Relaxed structures from a DFT study of the etch step *Ga + *NH2 + HCl(g) → *Ga-Cl + NH3(g) (HCl turning NH2 into NH3; once the site has reacted with 2 HCl) on bare GaN(10-10)

They can include metastable forms, forms that only their symmetry keeps from distorting, and reference structures, such as a clean host or a free molecule. Many lattices were held, and may come from another functional. Learned potentials proposed many of the starting structures, and made any amorphous part.

A slab (3 Cl, 48 Ga and 47 N atoms), relaxed in r2SCAN+rVV10 with the first 48 atoms held:
98
Lattice="10.8451 0 0 -4.9375 9.0948 0 0 0 25" pbc="T T F"
N 8.517 0.959 6
N 0.464 2.475 6
N 3.256 3.991 6
N 6.048 5.507 6
N -2.005 7.022 6
N 0.787 8.538 6
Ga 1.319 0.9 6.248
Ga 4.111 2.416 6.248
Ga 6.903 3.932 6.249
Ga -1.15 5.448 6.248
Ga 1.642 6.964 6.248
Ga 4.434 8.479 6.248
Ga 6.825 0.746 6.797
Ga -1.228 2.262 6.797
Ga 1.564 3.777 6.797
Ga 4.356 5.293 6.797
Ga -3.697 6.809 6.797
Ga -0.904 8.325 6.797
N 3.105 0.939 6.881
N 5.898 2.455 6.882
N -2.156 3.97 6.882
N 0.637 5.486 6.881
N 3.429 7.002 6.882
N -4.624 8.518 6.882
N 7.118 0.207 8.729
N -0.935 1.723 8.729
N 1.857 3.238 8.729
N 4.649 4.754 8.729
N -3.404 6.27 8.729
N -0.612 7.786 8.729
Ga -0.011 0.02 8.779
Ga 2.781 1.536 8.779
Ga 5.574 3.052 8.779
Ga -2.48 4.567 8.779
Ga 0.313 6.083 8.779
Ga 3.105 7.599 8.779
N 1.699 0.199 9.649
Ga 8.215 1.515 9.622
N 4.491 1.715 9.649
Ga 0.162 3.03 9.622
N 7.283 3.232 9.65
Ga 2.955 4.546 9.622
N -0.77 4.747 9.649
Ga 5.746 6.062 9.622
N 2.023 6.262 9.649
Ga -2.306 7.578 9.622
N 4.815 7.778 9.649
Ga 0.486 9.093 9.622
Ga 1.393 0.762 11.5
N 8.521 0.95 11.488
Ga 4.191 2.273 11.507
N 0.467 2.467 11.47
Ga 6.95 3.794 11.486
N 3.259 3.983 11.488
Ga -1.079 5.317 11.488
N 6.054 5.531 11.499
Ga 1.729 6.847 11.486
N -2.011 7.03 11.488
Ga 4.512 8.329 11.507
N 0.761 8.545 11.498
N 8.669 3.973 12.317
N 0.643 5.504 12.319
Ga 6.806 0.776 12.369
N 3.069 0.964 12.436
Ga -1.229 2.293 12.365
N 5.879 2.482 12.408
Ga 1.536 3.795 12.365
Ga 4.341 5.326 12.371
Ga -3.68 6.846 12.435
N 3.413 7.031 12.408
Ga -0.949 8.331 12.433
N -4.626 8.56 12.437
Ga 8.314 4.437 14.173
Ga 0.444 6.053 14.175
Ga 10.682 0.018 14.256
N 7.118 0.174 14.268
Ga 2.864 1.661 14.255
N -0.917 1.788 14.263
Ga 5.601 3.025 14.349
N 1.792 3.258 14.262
N 4.672 4.735 14.271
N 7.47 6.209 14.273
Ga 3.108 7.558 14.35
N -0.581 7.726 14.272
Ga 5.316 0.114 14.914
Ga 8.144 1.637 14.914
Ga 2.887 4.672 14.92
Ga 5.705 6.213 14.919
N -0.869 4.923 14.975
N 4.494 1.726 15.142
N 7.286 3.214 15.143
N 2.03 6.25 15.145
N 4.801 7.781 15.142
Ga 0.042 3.254 15.247
Ga -1.832 6.699 15.389
Cl 1.697 0.2 15.567
Cl 0.319 2.766 17.331
Cl -1.993 6.984 17.504

A slab (3 Cl, 48 Ga and 47 N atoms), relaxed in r2SCAN+rVV10 with the first 48 atoms held:
98
Lattice="10.8451 0 0 -4.9375 9.0948 0 0 0 25" pbc="T T F"
N 8.52 0.96 6
N 0.46 2.48 6
N 3.26 3.99 6
N 6.05 5.51 6
N -2 7.02 6
N 0.79 8.54 6
Ga 1.32 0.9 6.25
Ga 4.11 2.42 6.25
Ga 6.9 3.93 6.25
Ga -1.15 5.45 6.25
Ga 1.64 6.96 6.25
Ga 4.43 8.48 6.25
Ga 6.83 0.75 6.8
Ga 9.615 2.26 6.8
Ga 1.56 3.78 6.8
Ga 4.36 5.29 6.8
Ga 7.145 6.81 6.8
Ga -0.9 8.32 6.8
N 3.11 0.94 6.88
N 5.9 2.45 6.88
N 8.685 3.97 6.88
N 0.64 5.49 6.88
N 3.43 7 6.88
N -4.62 8.52 6.88
N 7.12 0.21 8.73
N 9.905 1.72 8.73
N 1.86 3.24 8.73
N 4.65 4.75 8.73
N -3.4 6.27 8.73
N -0.61 7.79 8.73
Ga -0.01 0.02 8.78
Ga 2.78 1.54 8.78
Ga 5.57 3.05 8.78
Ga -2.48 4.57 8.78
Ga 0.31 6.08 8.78
Ga 3.1 7.6 8.78
N 1.7 0.2 9.65
Ga 8.22 1.51 9.62
N 4.49 1.72 9.65
Ga 0.16 3.03 9.62
N 7.28 3.23 9.65
Ga 2.95 4.55 9.62
N -0.77 4.75 9.65
Ga 5.75 6.06 9.62
N 2.02 6.26 9.65
Ga -2.31 7.58 9.62
N 4.81 7.78 9.65
Ga 0.49 9.09 9.62
Ga 1.391 0.764 11.502
N 8.523 0.947 11.465
Ga 4.196 2.269 11.504
N 0.447 2.468 11.492
Ga 6.955 3.795 11.489
N 3.257 3.981 11.483
Ga -1.081 5.324 11.495
N 6.065 5.536 11.494
Ga 1.726 6.853 11.491
N -1.996 7.044 11.503
Ga 4.506 8.329 11.506
N 0.755 8.54 11.479
Ga 1.539 3.811 12.333
N 8.672 3.982 12.341
Ga 6.799 0.777 12.352
N 3.07 0.953 12.429
Ga 9.567 2.274 12.375
N 5.878 2.488 12.39
Ga 4.35 5.325 12.356
N 0.635 5.515 12.351
Ga -3.673 6.852 12.424
N 3.419 7.018 12.395
N -4.627 8.565 12.444
Ga -0.914 8.338 12.476
N 7.121 0.172 14.129
Ga 2.918 1.63 14.239
Ga 8.294 4.432 14.208
N 4.683 4.724 14.243
Ga 0.444 6.09 14.219
N 9.853 1.741 14.322
Ga 5.61 3.004 14.34
N 1.819 3.235 14.255
N -3.365 6.224 14.27
Ga 3.098 7.583 14.329
N -0.552 7.774 14.349
Ga 5.724 9.091 14.259
Ga 0.011 3.253 14.905
Ga 2.911 4.681 14.892
Ga 5.704 6.193 14.911
N -0.846 4.888 15.019
Ga 5.453 0.125 15.141
Ga 8.029 1.541 15.135
N 4.501 1.725 15.147
N 7.278 3.219 15.148
N 2.051 6.244 15.142
N 4.801 7.755 15.138
Ga -1.883 6.815 15.367
Cl 1.642 0.299 15.651
Cl 6.967 0.405 17.027
Cl -2.065 6.907 17.495

A slab (3 Cl, 48 Ga and 47 N atoms), relaxed in r2SCAN+rVV10 with the first 48 atoms held:
98
Lattice="10.8451 0 0 -4.9375 9.0948 0 0 0 25" pbc="T T F"
N 8.52 0.96 6
N 0.46 2.48 6
N 3.26 3.99 6
N 6.05 5.51 6
N -2 7.02 6
N 0.79 8.54 6
Ga 1.32 0.9 6.25
Ga 4.11 2.42 6.25
Ga 6.9 3.93 6.25
Ga -1.15 5.45 6.25
Ga 1.64 6.96 6.25
Ga 4.43 8.48 6.25
Ga 6.83 0.75 6.8
Ga 9.615 2.26 6.8
Ga 1.56 3.78 6.8
Ga 4.36 5.29 6.8
Ga 7.145 6.81 6.8
Ga -0.9 8.32 6.8
N 3.11 0.94 6.88
N 5.9 2.45 6.88
N 8.685 3.97 6.88
N 0.64 5.49 6.88
N 3.43 7 6.88
N -4.62 8.52 6.88
N 7.12 0.21 8.73
N 9.905 1.72 8.73
N 1.86 3.24 8.73
N 4.65 4.75 8.73
N -3.4 6.27 8.73
N -0.61 7.79 8.73
Ga -0.01 0.02 8.78
Ga 2.78 1.54 8.78
Ga 5.57 3.05 8.78
Ga -2.48 4.57 8.78
Ga 0.31 6.08 8.78
Ga 3.1 7.6 8.78
N 1.7 0.2 9.65
Ga 8.22 1.51 9.62
N 4.49 1.72 9.65
Ga 0.16 3.03 9.62
N 7.28 3.23 9.65
Ga 2.95 4.55 9.62
N -0.77 4.75 9.65
Ga 5.75 6.06 9.62
N 2.02 6.26 9.65
Ga -2.31 7.58 9.62
N 4.81 7.78 9.65
Ga 0.49 9.09 9.62
Ga 1.393 0.767 11.495
N 8.508 0.949 11.482
Ga 4.201 2.272 11.501
N 0.461 2.475 11.479
Ga 6.962 3.79 11.497
N 3.261 3.986 11.483
Ga -1.078 5.323 11.501
N 6.057 5.524 11.485
Ga 1.721 6.843 11.505
N -1.998 7.04 11.488
Ga 4.494 8.331 11.502
N 0.762 8.539 11.494
Ga 9.583 2.294 12.335
Ga 1.54 3.829 12.334
Ga 6.786 0.76 12.399
N 3.075 0.946 12.408
N 5.883 2.481 12.397
N 8.67 3.992 12.364
Ga 4.348 5.333 12.36
N 0.624 5.524 12.376
Ga -3.677 6.838 12.395
N 3.416 7.03 12.41
N -4.622 8.552 12.418
Ga -0.918 8.329 12.465
N 7.105 0.173 14.243
Ga 2.958 1.636 14.204
N 9.91 1.715 14.25
N 1.852 3.211 14.23
N 4.69 4.721 14.244
N -3.382 6.241 14.243
Ga 5.723 9.051 14.218
Ga 5.608 3 14.34
Ga 8.343 4.483 14.264
Ga 0.384 6.08 14.288
N -0.601 7.779 14.329
Ga 3.088 7.571 14.366
Ga 8.101 1.617 14.923
Ga 0.061 3.214 14.88
Ga 2.913 4.662 14.886
Ga 5.697 6.185 14.917
N -0.801 4.803 15.05
N 4.507 1.733 15.143
N 7.292 3.22 15.141
N 2.046 6.215 15.116
N 4.803 7.755 15.154
Ga 5.393 0.085 15.267
Ga -2.051 7.084 15.34
Cl 1.653 0.288 15.642
Cl 1.032 8.66 17.289
Cl -2.376 6.722 17.416
